Relaxed structures: P63/mmc Zr3Al3C5(0001) on Fm-3m LaS(100)

9 cells of Zr3Al3C5(0001) on 5 of LaS(100), with [1-100] along [001]; the film is strained by +1.3% and −2.6% in the plane and +0.5% along its normal. The learned potential PET-MAD placed the film on the substrate, for up to three pairs of terminations. DFT then relaxed up to 6 Å on each side of the interface, with the rest of the substrate held and the rest of the film rigid, and the same atoms of each slab alone.

The interface (27 Al, 45 C, 20 La, 20 S and 27 Zr atoms), relaxed in r2SCAN+rVV10:
139
Lattice="4.1477 4.1477 0 -12.443 8.2953 0 0 0 38.4" pbc="T T F"
S -0.001 0.006 7.442
S -4.149 4.153 7.442
S -0.001 4.153 7.442
S -8.297 8.301 7.442
S -4.149 8.301 7.442
La -2.076 2.08 7.69
La 2.072 2.08 7.69
La -6.224 6.227 7.69
La -2.076 6.227 7.69
La -6.224 10.375 7.69
La 0 0.004 10.487
S -2.076 2.078 10.496
S 2.072 2.078 10.496
La -4.148 4.152 10.487
La 0 4.152 10.487
S -6.224 6.226 10.496
S -2.076 6.226 10.496
La -8.295 8.3 10.487
La -4.148 8.3 10.487
S -6.223 10.374 10.496
La -2.057 2.093 13.34
La -6.205 6.244 13.349
La -6.201 10.388 13.347
La 2.09 2.092 13.351
La -2.057 6.239 13.351
S 0.015 0.016 13.561
S -4.133 4.165 13.562
S 0.019 4.168 13.56
S -8.276 8.316 13.562
S -4.129 8.316 13.562
S -2.048 2.101 16.21
S 2.107 2.119 16.181
S -6.199 6.274 16.212
S -2.027 6.252 16.184
S -6.17 10.393 16.214
La 0.027 0.028 16.819
La -0.01 4.135 16.764
La -4.121 4.174 16.817
La -8.302 8.316 16.795
La -4.125 8.292 16.8
Al -1.779 2.414 18.927
Al -6.312 6.983 19.014
Al -5.514 10.324 18.991
C 0.127 2.048 19.088
C -2.159 4.32 19.085
C 0.996 5.202 19.109
C -7.771 5.692 19.088
C -4.406 6.7 19.144
C -9.95 8.082 19.135
C -6.809 8.87 19.089
C -1.156 7.669 19.209
C -8.974 11.345 19.215
Al 1.576 3.353 19.291
Al -0.857 5.774 19.255
Al -3.021 8.029 19.517
Al -8.623 9.476 19.499
Al -3.961 4.871 19.592
Al -11.774 8.54 19.597
Al 0.069 2.135 21.173
Al -2.065 4.273 21.17
Al 1.079 5.291 21.151
Al -7.742 5.816 21.152
Al -4.528 6.726 21.209
Al -1.186 7.561 21.241
Al -9.916 7.964 21.204
Al -6.686 8.908 21.15
Al -9.076 11.306 21.244
C -3.961 4.833 21.795
C -3.083 8.066 21.793
C -11.809 8.535 21.796
C -8.581 9.41 21.796
C 1.509 3.433 21.869
C -0.771 5.71 21.882
C -1.717 2.486 21.969
C -6.33 7.103 21.951
C -5.395 10.314 21.956
Zr -3.506 2.981 23.477
Zr -0.291 3.913 23.479
Zr 2.925 4.844 23.476
Zr -5.832 5.304 23.466
Zr -2.595 6.206 23.456
Zr -8.118 7.593 23.48
Zr -4.906 8.528 23.479
Zr -10.44 9.902 23.455
Zr -7.193 10.814 23.468
C 0.158 2.056 24.706
C -2.146 4.36 24.706
C 1.08 5.282 24.706
C -7.676 5.743 24.706
C -4.45 6.664 24.706
C -1.224 7.586 24.706
C -9.981 8.047 24.706
C -6.755 8.969 24.706
C -9.059 11.273 24.706
Zr -1.689 2.511 26.098
Zr 1.537 3.433 26.098
Zr -3.994 4.816 26.098
Zr -0.768 5.737 26.098
Zr -6.298 7.12 26.098
Zr -3.072 8.042 26.098
Zr -11.828 8.503 26.098
Zr -8.602 9.424 26.098
Zr -5.376 10.346 26.098
C -3.537 2.968 27.5
C -0.311 3.89 27.5
C 2.915 4.812 27.5
C -5.842 5.273 27.5
C -2.616 6.194 27.5
C -8.146 7.577 27.5
C -4.92 8.499 27.5
C -10.45 9.881 27.5
C -7.224 10.803 27.5
Zr 0.136 2.035 28.719
Zr -2.168 4.34 28.719
Zr 1.058 5.262 28.719
Zr -7.698 5.722 28.719
Zr -4.472 6.644 28.719
Zr -1.246 7.566 28.719
Zr -10.002 8.027 28.719
Zr -6.776 8.948 28.719
Zr -9.081 11.253 28.719
C -1.673 2.526 30.499
C 1.553 3.448 30.499
C -3.977 4.83 30.499
C -0.751 5.752 30.499
C -6.282 7.135 30.499
C -3.056 8.056 30.499
C -11.812 8.517 30.499
C -8.586 9.439 30.499
C -5.36 10.361 30.499
Al -3.533 2.972 30.95
Al -0.307 3.894 30.95
Al 2.919 4.815 30.95
Al -5.837 5.276 30.95
Al -2.611 6.198 30.95
Al -8.141 7.58 30.95
Al -4.915 8.502 30.95
Al -10.446 9.885 30.95
Al -7.22 10.806 30.95

The strained slab of P63/mmc Zr3Al3C5(0001) alone (27 Al, 45 C and 27 Zr atoms), relaxed in r2SCAN+rVV10:
99
Lattice="4.1477 4.1477 0 -12.443 8.2953 0 0 0 25.6" pbc="T T F"
Al -1.688 2.516 6.784
Al 1.538 3.438 6.784
Al -3.992 4.821 6.784
Al -0.767 5.742 6.784
Al -6.297 7.125 6.784
Al -3.071 8.047 6.784
Al -11.827 8.508 6.784
Al -8.601 9.429 6.784
Al -5.375 10.351 6.784
C 0.183 2.083 6.988
C -2.121 4.387 6.988
C 1.105 5.309 6.988
C -7.651 5.77 6.988
C -4.425 6.692 6.988
C -1.199 7.613 6.988
C -9.956 8.074 6.988
C -6.729 8.996 6.988
C -9.034 11.3 6.988
Al 0.174 2.071 8.959
Al -2.13 4.376 8.959
Al 1.096 5.298 8.959
Al -7.66 5.758 8.959
Al -4.434 6.68 8.959
Al -1.208 7.602 8.959
Al -9.965 8.063 8.959
Al -6.739 8.984 8.959
Al -9.043 11.289 8.959
C -1.667 2.534 9.84
C 1.559 3.456 9.84
C -3.972 4.838 9.84
C -0.746 5.76 9.84
C -6.276 7.143 9.84
C -3.05 8.065 9.84
C -11.806 8.525 9.84
C -8.58 9.447 9.84
C -5.354 10.369 9.84
Zr -3.499 3.005 11.27
Zr -0.273 3.926 11.27
Zr 2.953 4.848 11.27
Zr -5.803 5.309 11.27
Zr -2.577 6.231 11.27
Zr -8.108 7.613 11.27
Zr -4.882 8.535 11.27
Zr -10.412 9.917 11.27
Zr -7.186 10.839 11.27
C 0.178 2.074 12.584
C -2.126 4.378 12.584
C 1.1 5.3 12.584
C -7.656 5.761 12.584
C -4.43 6.682 12.584
C -1.204 7.604 12.584
C -9.96 8.065 12.584
C -6.734 8.987 12.584
C -9.039 11.291 12.584
Zr -1.669 2.53 13.976
Zr 1.557 3.451 13.976
Zr -3.973 4.834 13.976
Zr -0.747 5.755 13.976
Zr -6.278 7.138 13.976
Zr -3.052 8.06 13.976
Zr -11.808 8.521 13.976
Zr -8.582 9.442 13.976
Zr -5.356 10.364 13.976
C -3.517 2.986 15.378
C -0.291 3.908 15.378
C 2.935 4.83 15.378
C -5.821 5.291 15.378
C -2.595 6.212 15.378
C -8.126 7.595 15.378
C -4.9 8.517 15.378
C -10.43 9.899 15.378
C -7.204 10.821 15.378
Zr 0.157 2.054 16.597
Zr -2.148 4.358 16.597
Zr 1.078 5.279 16.597
Zr -7.678 5.74 16.597
Zr -4.452 6.662 16.597
Zr -1.226 7.584 16.597
Zr -9.982 8.045 16.597
Zr -6.756 8.966 16.597
Zr -9.06 11.271 16.597
C -1.653 2.544 18.376
C 1.573 3.466 18.376
C -3.957 4.848 18.376
C -0.731 5.77 18.376
C -6.261 7.153 18.376
C -3.035 8.074 18.376
C -11.792 8.535 18.376
C -8.566 9.457 18.376
C -5.34 10.379 18.376
Al -3.513 2.99 18.827
Al -0.287 3.912 18.827
Al 2.939 4.833 18.827
Al -5.817 5.294 18.827
Al -2.591 6.216 18.827
Al -8.121 7.598 18.827
Al -4.895 8.52 18.827
Al -10.425 9.903 18.827
Al -7.199 10.824 18.827

The interface (27 Al, 45 C, 20 La, 20 S and 27 Zr atoms), relaxed in r2SCAN+rVV10:
139
Lattice="4.1477 4.1477 0 -12.443 8.2953 0 0 0 38.4" pbc="T T F"
S -0.001 0.006 7.324
S -4.149 4.153 7.324
S -0.001 4.153 7.324
S -8.297 8.301 7.324
S -4.149 8.301 7.324
La -2.076 2.08 7.572
La 2.072 2.08 7.572
La -6.224 6.227 7.572
La -2.076 6.227 7.572
La -6.224 10.375 7.572
La 0 0.004 10.369
S -2.076 2.078 10.378
S 2.072 2.078 10.378
La -4.148 4.152 10.369
La 0 4.152 10.369
S -6.224 6.226 10.378
S -2.076 6.226 10.378
La -8.295 8.3 10.369
La -4.148 8.3 10.369
S -6.223 10.374 10.378
La -2.04 2.099 13.281
La 2.101 2.109 13.28
S 0.031 4.182 13.349
La -6.198 6.248 13.297
La -2.018 6.272 13.274
S -4.114 8.327 13.335
La -6.173 10.422 13.274
S -4.098 4.197 13.373
S -12.408 8.327 13.351
S -8.248 8.345 13.375
S -1.894 6.401 16.1
S -6.046 10.535 16.104
S -2.024 2.103 16.194
S 2.118 2.14 16.182
S -6.236 6.209 16.244
La 0.051 0.057 16.334
La 0.044 4.177 16.331
La -4.168 8.275 16.318
La -3.951 4.35 16.381
La -8.104 8.479 16.384
Al -6.965 5.534 18.948
Al 0.863 1.82 18.964
Al -1.587 4.12 18.973
Al 1.769 5.067 18.966
Al -3.759 6.384 18.952
Al -6.106 8.741 18.955
Al -8.384 10.905 18.978
Al -0.614 7.226 19.06
Al -9.429 7.747 19.055
C -0.517 0.406 19.504
C 0.354 3.687 19.494
C -4.211 8.284 19.507
C -5.148 5 19.618
C -7.5 7.357 19.599
C -2.882 2.707 19.734
C -9.797 9.619 19.746
C -1.967 5.939 19.794
C -6.56 10.53 19.793
Zr -1.061 2.245 21.259
Zr 2.19 3.142 21.26
Zr -3.347 4.546 21.268
Zr -0.126 5.464 21.275
Zr -5.656 6.84 21.252
Zr -2.431 7.755 21.272
Zr -11.184 8.226 21.276
Zr -7.953 9.151 21.268
Zr -4.746 10.069 21.271
C 0.805 1.803 22.511
C -4.731 3.163 22.529
C -1.493 4.077 22.521
C 1.747 5.011 22.51
C -7.015 5.486 22.506
C -3.814 6.405 22.519
C -9.336 7.767 22.529
C -6.093 8.686 22.518
C -8.423 11.006 22.523
Zr -0.572 0.407 23.911
Zr -2.879 2.71 23.917
Zr 0.352 3.632 23.91
Zr -5.179 5.013 23.914
Zr -1.956 5.934 23.921
Zr -7.485 7.32 23.912
Zr -4.26 8.239 23.913
Zr -9.79 9.62 23.919
Zr -6.565 10.543 23.921
C -1.037 2.246 25.308
C 2.189 3.168 25.308
C -3.342 4.551 25.308
C -0.116 5.472 25.308
C -8.872 5.933 25.308
C -5.646 6.855 25.308
C -2.42 7.777 25.308
C -11.176 8.237 25.308
C -7.95 9.159 25.308
Zr 0.816 1.796 26.567
Zr -4.714 3.179 26.567
Zr -1.488 4.1 26.567
Zr 1.738 5.022 26.567
Zr -7.018 5.483 26.567
Zr -3.792 6.405 26.567
Zr -9.322 7.787 26.567
Zr -6.096 8.709 26.567
Zr -8.401 11.013 26.567
C -0.577 0.405 27.999
C -2.881 2.71 27.999
C 0.345 3.631 27.999
C -5.185 5.014 27.999
C -1.959 5.936 27.999
C -7.489 7.318 27.999
C -4.263 8.24 27.999
C -9.794 9.623 27.999
C -6.568 10.544 27.999
Al -1.035 2.252 28.882
Al 2.191 3.174 28.882
Al -3.339 4.556 28.882
Al -0.113 5.478 28.882
Al -8.869 5.939 28.882
Al -5.643 6.861 28.882
Al -2.417 7.782 28.882
Al -11.174 8.243 28.882
Al -7.948 9.165 28.882
C -1.035 2.257 30.849
C 2.191 3.179 30.849
C -3.339 4.562 30.849
C -0.113 5.483 30.849
C -8.87 5.944 30.849
C -5.644 6.866 30.849
C -2.418 7.788 30.849
C -11.174 8.248 30.849
C -7.948 9.17 30.849
Al -2.901 2.696 31.06
Al 0.325 3.618 31.06
Al 3.551 4.539 31.06
Al -5.205 5 31.06
Al -1.979 5.922 31.06
Al -7.51 7.305 31.06
Al -4.284 8.226 31.06
Al -9.814 9.609 31.06
Al -6.588 10.531 31.06

The strained slab of P63/mmc Zr3Al3C5(0001) alone (27 Al, 45 C and 27 Zr atoms), relaxed in r2SCAN+rVV10:
99
Lattice="4.1477 4.1477 0 -12.443 8.2953 0 0 0 25.6" pbc="T T F"
Al 0.866 1.84 6.781
Al -4.664 3.223 6.781
Al -1.438 4.144 6.781
Al 1.788 5.066 6.781
Al -6.968 5.527 6.781
Al -3.742 6.449 6.781
Al -9.273 7.831 6.781
Al -6.046 8.753 6.781
Al -8.351 11.057 6.781
C -0.504 0.469 7.319
C -2.809 2.773 7.319
C 0.417 3.695 7.319
C -5.113 5.078 7.319
C -1.887 5.999 7.32
C -7.417 7.382 7.319
C -4.191 8.303 7.319
C -9.722 9.686 7.319
C -6.496 10.608 7.32
Zr -0.995 2.283 9.036
Zr 2.231 3.205 9.036
Zr -3.3 4.588 9.036
Zr -0.074 5.509 9.036
Zr -8.83 5.97 9.036
Zr -5.604 6.892 9.036
Zr -2.378 7.813 9.036
Zr -11.134 8.274 9.036
Zr -7.908 9.196 9.036
C 0.859 1.834 10.257
C -4.671 3.217 10.257
C -1.445 4.138 10.257
C 1.781 5.06 10.257
C -6.975 5.521 10.257
C -3.749 6.443 10.257
C -9.279 7.825 10.257
C -6.053 8.747 10.257
C -8.358 11.051 10.257
Zr -0.521 0.453 11.659
Zr -2.826 2.757 11.659
Zr 0.4 3.679 11.659
Zr -5.13 5.061 11.659
Zr -1.904 5.983 11.659
Zr -7.434 7.366 11.659
Zr -4.208 8.287 11.659
Zr -9.738 9.67 11.659
Zr -6.512 10.592 11.659
C -0.986 2.294 13.051
C 2.24 3.216 13.051
C -3.29 4.598 13.051
C -0.064 5.52 13.051
C -8.82 5.981 13.051
C -5.594 6.903 13.051
C -2.368 7.824 13.051
C -11.124 8.285 13.051
C -7.898 9.207 13.051
Zr 0.868 1.844 14.31
Zr -4.662 3.227 14.31
Zr -1.436 4.148 14.31
Zr 1.79 5.07 14.31
Zr -6.966 5.531 14.31
Zr -3.74 6.453 14.31
Zr -9.271 7.835 14.31
Zr -6.045 8.757 14.31
Zr -8.349 11.061 14.31
C -0.525 0.453 15.741
C -2.829 2.758 15.741
C 0.397 3.679 15.741
C -5.133 5.062 15.741
C -1.907 5.984 15.741
C -7.438 7.366 15.741
C -4.211 8.288 15.741
C -9.742 9.67 15.741
C -6.516 10.592 15.741
Al -0.983 2.3 16.625
Al 2.243 3.222 16.625
Al -3.287 4.604 16.625
Al -0.061 5.526 16.625
Al -8.818 5.987 16.625
Al -5.592 6.908 16.625
Al -2.366 7.83 16.625
Al -11.122 8.291 16.625
Al -7.896 9.213 16.625
C -0.983 2.305 18.592
C 2.243 3.227 18.592
C -3.288 4.609 18.592
C -0.062 5.531 18.592
C -8.818 5.992 18.592
C -5.592 6.914 18.592
C -2.366 7.835 18.592
C -11.122 8.296 18.592
C -7.896 9.218 18.592
Al -0.545 0.44 18.803
Al -2.849 2.744 18.803
Al 0.377 3.666 18.803
Al -5.153 5.048 18.803
Al -1.927 5.97 18.803
Al -7.458 7.353 18.803
Al -4.232 8.274 18.803
Al -9.762 9.657 18.803
Al -6.536 10.579 18.803
